Relaxed point defects in Si21Sr7N32 (Cm)

Each is one defect in a periodic cell, named by the atoms that it adds and removes. Nearby atoms may have rearranged, and its site needn't be the most stable one. Unless it was free, the lattice is the bulk crystal's, which may come from another functional.

One Si vacancy (N64Si41Sr14), relaxed in r2SCAN:
119
Lattice="0 11.4056 0 6.837 -5.7028 9.2788 6.8697 17.1084 -9.279" pbc="T T T"
N 7.493 21.432 -7.973
N 7.484 24.167 -7.953
N 7.469 18.58 -7.665
Si 6.444 19.926 -7.675
Si 6.409 25.65 -7.688
N 7.445 26.997 -7.706
N 5.718 14.113 -6.151
N 5.751 20.132 -6.148
Sr 6.084 17.023 -5.811
Sr 5.886 22.799 -5.81
Si 4.131 14.209 -5.574
Si 4.18 19.978 -5.552
Si 9.727 17.125 -4.974
Si 9.709 22.818 -4.981
N 3.818 15.642 -4.585
N 3.998 18.507 -4.567
N 3.813 9.966 -4.537
N 3.816 12.822 -4.54
Sr 7.775 14.265 -4.529
Sr 7.778 19.926 -4.488
N 8.109 22.834 -4.545
N 8.156 17.193 -4.419
N 6.205 15.76 -3.199
N 6.237 10.024 -3.141
N 6.244 12.836 -3.121
Si 7.206 11.43 -3.05
Si 4.561 15.655 -2.988
Si 4.572 9.991 -2.939
Si 4.578 12.829 -2.939
Si 11.433 15.688 -2.925
Si 7.266 17.078 -2.939
Si 11.435 18.546 -2.921
Si 4.656 18.558 -2.912
Si 11.435 21.382 -2.928
Si 11.45 24.253 -2.936
N 6.332 18.521 -2.794
N 3.944 17.104 -2.173
N 3.977 8.56 -2.112
N 3.986 11.41 -2.133
N 3.963 14.256 -2.12
N 10.831 14.259 -2.113
N 10.878 17.118 -2.111
N 10.788 19.967 -2.13
N 10.93 22.821 -2.077
N 8.127 11.433 -1.643
N 1.199 11.422 -1.472
N 8.112 16.773 -1.512
N 1.069 5.701 -1.245
Sr 7.489 8.998 -1.067
Sr 7.579 13.991 -1.113
Si 2.842 5.704 -0.892
Si 2.786 11.414 -0.899
Si 9.613 11.418 -0.936
Si 9.636 17.047 -0.897
Si 4.015 8.585 -0.354
Si 4.034 14.241 -0.363
Si 10.821 14.252 -0.355
Si 10.751 19.931 -0.374
Sr 6.149 5.734 -0.005
Sr 12.763 11.401 0.016
N 3.07 4.283 0.078
N 3.057 7.129 0.076
N 3.013 9.96 0.101
N 9.859 9.994 0.083
N 9.869 12.825 0.094
N 3.036 12.862 0.109
N 9.762 18.542 0.062
N 12.391 14.09 0.188
N 5.551 14.465 0.244
N 9.954 15.667 0.155
N 12.328 20.006 0.187
Si 0.427 5.697 0.334
N 5.516 8.382 0.291
Si 2.27 1.413 1.692
Si 2.398 4.275 1.671
N 7.505 4.284 1.718
Si 2.391 7.126 1.674
Si 9.119 7.104 1.709
Si 6.457 8.521 1.702
N 7.476 9.888 1.654
Si 2.251 9.986 1.683
Si 9.137 9.981 1.701
Si 9.138 12.83 1.709
N 7.477 12.928 1.669
Si 6.487 14.316 1.667
Si 9.185 15.686 1.728
N 7.44 7.123 1.788
N 2.862 -0.009 2.528
N 2.907 5.702 2.507
N 9.804 5.709 2.536
N 9.752 8.543 2.491
N 9.749 11.405 2.54
N 9.767 14.237 2.544
N 2.77 2.871 2.56
N 2.758 8.535 2.558
Sr 5.966 11.417 2.977
N 5.595 2.893 3.124
N 5.58 8.608 3.158
Sr 6.053 5.693 3.448
Si 4.074 2.865 3.758
Si 4.053 8.567 3.769
Si 9.711 5.694 4.289
Si 9.772 11.417 4.3
Sr 7.711 8.595 4.542
Sr 7.704 2.827 4.55
N 3.804 1.437 4.741
N 3.737 -1.435 4.771
N 3.764 4.287 4.761
N 3.769 7.131 4.757
N 8.16 5.684 4.86
N 8.256 11.481 5.003
N 6.251 -1.412 6.206
N 6.242 4.303 6.219
N 6.255 7.116 6.188
Si 7.122 0.025 6.263
N 6.249 1.458 6.251
Si 7.228 5.706 6.289
Sr 7.58 -2.956 7.994
Sr 7.562 2.962 8.01
